Relaxed structures: I41/a CaZnF4(001) on P-3m1 BaMg2As2(0001)

3 cells of CaZnF4(001) on 5 of BaMg2As2(0001), with [110] along [1-100]; the film is strained by +4.4% and +0.5% in the plane and −1.8% along its normal. The learned potential PET-MAD placed the film on the substrate, for up to three pairs of terminations. DFT then relaxed up to 6 Å on each side of the interface, with the rest of the substrate held and the rest of the film rigid, and the same atoms of each slab alone.

The interface (30 As, 15 Ba, 21 Ca, 84 F, 30 Mg and 21 Zn atoms), relaxed in r2SCAN+rVV10:
201
Lattice="0 7.7389 0 -11.1701 -3.8694 0 0 0 56" pbc="T T F"
Mg -8.941 -2.578 7.586
Mg -6.707 1.292 7.586
Mg -2.239 1.292 7.586
Mg -4.473 5.161 7.586
Mg -0.004 5.161 7.586
As -6.705 -1.29 8.162
As -8.939 2.58 8.162
As -4.471 2.58 8.162
As -0.003 2.58 8.162
As -2.237 6.449 8.162
Ba -11.168 -3.865 10.36
Ba -8.934 0.005 10.36
Ba -4.466 0.005 10.36
Ba -6.7 3.874 10.36
Ba -2.232 3.874 10.36
As -8.936 -2.58 12.466
As -6.702 1.29 12.466
As -2.234 1.29 12.466
As -4.468 5.159 12.466
As 0 5.159 12.466
Mg -6.702 -1.29 13.264
Mg -8.936 2.58 13.264
Mg -4.468 2.58 13.264
Mg 0 2.58 13.264
Mg -2.234 6.449 13.264
Mg -8.936 -2.58 15.161
Mg -6.702 1.29 15.161
Mg -2.234 1.29 15.161
Mg -4.468 5.159 15.161
Mg 0 5.159 15.161
As -6.702 -1.29 15.96
As -8.936 2.58 15.96
As -4.468 2.58 15.96
As 0 2.58 15.96
As -2.234 6.449 15.96
Ba -8.936 0 18.077
Ba -4.468 0 18.077
Ba 0 0 18.077
Ba -6.702 3.869 18.077
Ba -2.234 3.869 18.077
As -8.936 -2.58 20.195
As -6.702 1.29 20.195
As -2.234 1.29 20.195
As -4.468 5.159 20.195
As 0 5.159 20.195
Mg -6.702 -1.29 20.993
Mg -8.936 2.58 20.993
Mg -4.468 2.58 20.993
Mg 0 2.58 20.993
Mg -2.234 6.449 20.993
Mg -8.936 -2.58 22.89
Mg -6.702 1.29 22.89
Mg -2.234 1.29 22.89
Mg -4.468 5.159 22.89
Mg 0 5.159 22.89
As -6.702 -1.29 23.689
As -8.936 2.58 23.689
As -4.468 2.58 23.689
As 0 2.58 23.689
As -2.234 6.449 23.689
Ba -4.437 -0.006 25.749
Ba -6.74 3.861 25.742
Ba -9.036 -0.008 25.817
Ba -2.16 3.842 25.837
Ba -0.014 0.039 25.85
As -8.895 -2.535 27.808
As -2.301 1.303 27.91
As -6.864 1.245 27.952
As -4.383 5.078 27.96
As -0.011 5.172 28.012
Mg -6.651 -1.373 28.503
Mg -4.583 2.445 28.573
Mg -9.1 2.751 28.599
Mg -2.125 6.549 28.637
Mg -0.074 2.639 29.058
Zn -7.188 1.446 30.333
Zn -4.164 5.37 30.33
F -6.057 -1.367 30.368
F -5.198 2.297 30.42
F -8.984 2.559 30.513
F -2.279 6.226 30.532
F -9.94 -1.528 30.592
F -1.357 2.836 30.667
Ca -0.022 6.098 31.468
Ca -7.819 -1.775 31.618
Ca -3.402 2.241 31.71
F -7.745 0.482 31.909
F -4.128 4.419 31.989
Zn -0.038 2.325 32.114
F -0.473 0.452 32.219
F -10.806 0.297 32.506
F -3.518 0.267 32.638
F -7.5 4.108 32.698
F -9.402 -1.786 33.242
F -6.082 -1.352 33.207
F -5.154 2.154 33.209
F -1.506 5.89 33.21
F -9.737 2.49 33.257
F -1.792 2.56 33.311
Zn -5.311 0.313 33.904
Ca -9.124 0.425 34.136
Zn -9.105 4.103 34.099
Ca -5.58 4.223 34.085
Ca -1.795 0.213 34.184
Zn -1.641 4.318 34.27
F -7.014 0.722 34.91
F -10.802 -3.254 35.035
F -3.391 4.52 34.992
F -3.86 -0.09 35.173
F -7.578 3.839 35.24
F -0.035 3.838 35.161
F -8.89 -1.349 35.87
F -9.401 1.86 35.871
F -1.954 1.86 35.871
F -5.167 2.521 35.87
F -5.678 5.729 35.871
F -1.443 6.39 35.87
Ca -11.007 -1.68 36.816
Ca -7.284 2.19 36.816
Ca -3.561 6.059 36.816
Zn -7.284 -1.681 36.908
Zn -11.007 2.188 36.908
Zn -3.56 2.188 36.908
F -7.015 0.028 37.808
F -3.837 0.481 37.806
F -10.738 3.897 37.808
F -3.292 3.897 37.808
F -7.561 4.35 37.806
F -0.114 4.35 37.806
F -9.423 -1.453 38.542
F -8.879 1.962 38.539
F -1.432 1.962 38.539
F -5.699 2.416 38.542
F -5.156 5.831 38.539
F -1.976 6.286 38.542
Zn -9.146 0.254 39.441
Zn -1.699 0.254 39.441
Zn -5.422 4.123 39.441
Ca -5.423 0.254 39.532
Ca -9.147 4.123 39.532
Ca -1.7 4.124 39.532
F -7.539 -0.076 40.478
F -10.753 0.587 40.476
F -3.306 0.587 40.476
F -3.816 3.793 40.478
F -7.03 4.457 40.476
F -0.092 7.663 40.478
F -9.401 -2.01 41.235
F -5.167 -1.348 41.234
F -5.678 1.86 41.235
F -8.89 2.521 41.234
F -1.443 2.521 41.234
F -1.954 5.729 41.235
Ca -7.284 -1.68 42.18
Ca -11.007 2.19 42.18
Ca -3.561 2.19 42.18
Zn -11.007 -1.681 42.272
Zn -7.284 2.188 42.272
Zn -3.56 6.058 42.272
F -10.738 0.028 43.172
F -3.292 0.028 43.172
F -7.561 0.481 43.17
F -0.114 0.481 43.17
F -7.015 3.897 43.172
F -3.837 4.35 43.17
F -8.855 -1.886 43.935
F -5.718 -1.472 43.936
F -5.132 1.983 43.935
F -9.441 2.398 43.936
F -1.995 2.398 43.936
F -1.409 5.853 43.935
Zn -5.425 0.256 44.78
Zn -9.148 4.125 44.78
Zn -1.702 4.125 44.78
Ca -9.15 0.255 44.94
Ca -1.703 0.255 44.94
Ca -5.426 4.125 44.94
F -10.756 -3.214 45.773
F -3.82 -0.139 45.774
F -7.032 0.655 45.773
F -7.543 3.73 45.774
F -0.097 3.73 45.774
F -3.309 4.524 45.773
F -8.915 -1.328 46.728
F -9.382 1.843 46.731
F -1.935 1.843 46.731
F -5.192 2.542 46.728
F -5.659 5.712 46.731
F -1.468 6.411 46.728
Ca -11.011 -1.679 47.511
Ca -7.287 2.19 47.511
Ca -3.564 6.06 47.511
Zn -7.288 -1.68 47.765
Zn -11.011 2.189 47.765
Zn -3.565 2.189 47.765
F -7.145 0.085 48.465
F -11.156 0.427 48.469
F -3.709 0.427 48.469
F -10.869 3.954 48.465
F -3.422 3.954 48.465
F -7.433 4.297 48.469

The strained slab of I41/a CaZnF4(001) alone (21 Ca, 84 F and 21 Zn atoms), relaxed in r2SCAN+rVV10:
126
Lattice="0 7.7389 0 -11.1701 -3.8694 0 0 0 32" pbc="T T F"
F -9.451 -1.812 7.064
F -5.402 -1.569 7.064
F -5.727 2.057 7.064
F -9.126 2.3 7.064
F -1.679 2.301 7.064
F -2.004 5.926 7.064
Zn -11.15 -1.691 7.893
Zn -7.426 2.179 7.893
Zn -3.703 6.048 7.893
Ca -7.427 -1.69 8.019
Ca -11.15 2.179 8.019
Ca -3.703 2.179 8.019
F -10.888 0.034 8.812
F -3.442 0.034 8.812
F -7.687 0.455 8.814
F -0.24 0.454 8.814
F -7.165 3.904 8.812
F -3.964 4.324 8.814
F -8.973 -1.913 9.744
F -5.881 -1.468 9.744
F -5.249 1.957 9.744
F -9.605 2.401 9.744
F -2.158 2.401 9.744
F -1.526 5.826 9.744
Ca -9.291 0.244 10.628
Zn -5.569 0.245 10.589
Ca -1.845 0.244 10.628
Zn -9.292 4.114 10.589
Ca -5.568 4.114 10.628
Zn -1.845 4.114 10.589
F -10.921 -3.263 11.566
F -3.939 -0.117 11.565
F -7.198 0.606 11.566
F -7.662 3.752 11.566
F -0.215 3.752 11.565
F -3.474 4.476 11.566
F -9.037 -1.36 12.366
F -9.548 1.849 12.367
F -2.102 1.849 12.367
F -5.314 2.51 12.366
F -5.825 5.718 12.367
F -1.591 6.379 12.366
Ca -11.155 -1.691 13.311
Ca -7.431 2.179 13.311
Ca -3.708 6.048 13.311
Zn -7.431 -1.692 13.404
Zn -11.154 2.177 13.404
Zn -3.708 2.177 13.404
F -7.162 0.017 14.303
F -3.985 0.47 14.302
F -10.886 3.886 14.303
F -3.439 3.886 14.303
F -7.708 4.339 14.302
F -0.261 4.339 14.302
F -9.57 -1.464 15.038
F -9.026 1.951 15.034
F -1.579 1.951 15.034
F -5.847 2.405 15.038
F -5.303 5.82 15.034
F -2.123 6.275 15.038
Zn -9.293 0.243 15.937
Zn -1.846 0.243 15.937
Zn -5.569 4.112 15.937
Ca -5.571 0.243 16.027
Ca -9.294 4.112 16.027
Ca -1.847 4.112 16.027
F -7.686 -0.087 16.973
F -10.9 0.576 16.972
F -3.453 0.576 16.972
F -3.963 3.782 16.973
F -7.177 4.445 16.972
F -0.24 7.652 16.973
F -9.548 -2.021 17.731
F -5.314 -1.36 17.73
F -5.825 1.849 17.731
F -9.037 2.51 17.73
F -1.591 2.51 17.73
F -2.102 5.718 17.731
Ca -7.431 -1.691 18.675
Ca -11.155 2.179 18.675
Ca -3.708 2.179 18.675
Zn -11.154 -1.692 18.768
Zn -7.431 2.177 18.768
Zn -3.708 6.046 18.768
F -10.886 0.017 19.667
F -3.439 0.017 19.667
F -7.708 0.47 19.666
F -0.261 0.469 19.666
F -7.162 3.886 19.667
F -3.985 4.339 19.666
F -9.003 -1.897 20.431
F -5.865 -1.483 20.431
F -5.279 1.972 20.431
F -9.589 2.387 20.431
F -2.142 2.386 20.431
F -1.556 5.841 20.431
Zn -5.572 0.245 21.275
Zn -9.296 4.114 21.275
Zn -1.849 4.114 21.275
Ca -9.297 0.244 21.435
Ca -1.85 0.244 21.435
Ca -5.574 4.114 21.435
F -10.903 -3.226 22.268
F -3.967 -0.151 22.27
F -7.179 0.644 22.268
F -7.691 3.719 22.27
F -0.244 3.719 22.27
F -3.456 4.513 22.268
F -9.062 -1.339 23.224
F -9.529 1.832 23.227
F -2.083 1.832 23.227
F -5.339 2.53 23.224
F -5.806 5.701 23.227
F -1.616 6.4 23.224
Ca -11.158 -1.69 24.006
Ca -7.435 2.179 24.006
Ca -3.711 6.048 24.006
Zn -7.435 -1.692 24.26
Zn -11.159 2.178 24.26
Zn -3.712 2.178 24.26
F -11.016 -3.796 24.96
F -7.293 0.074 24.96
F -3.857 0.416 24.964
F -3.569 3.943 24.96
F -7.58 4.286 24.964
F -0.133 4.286 24.964
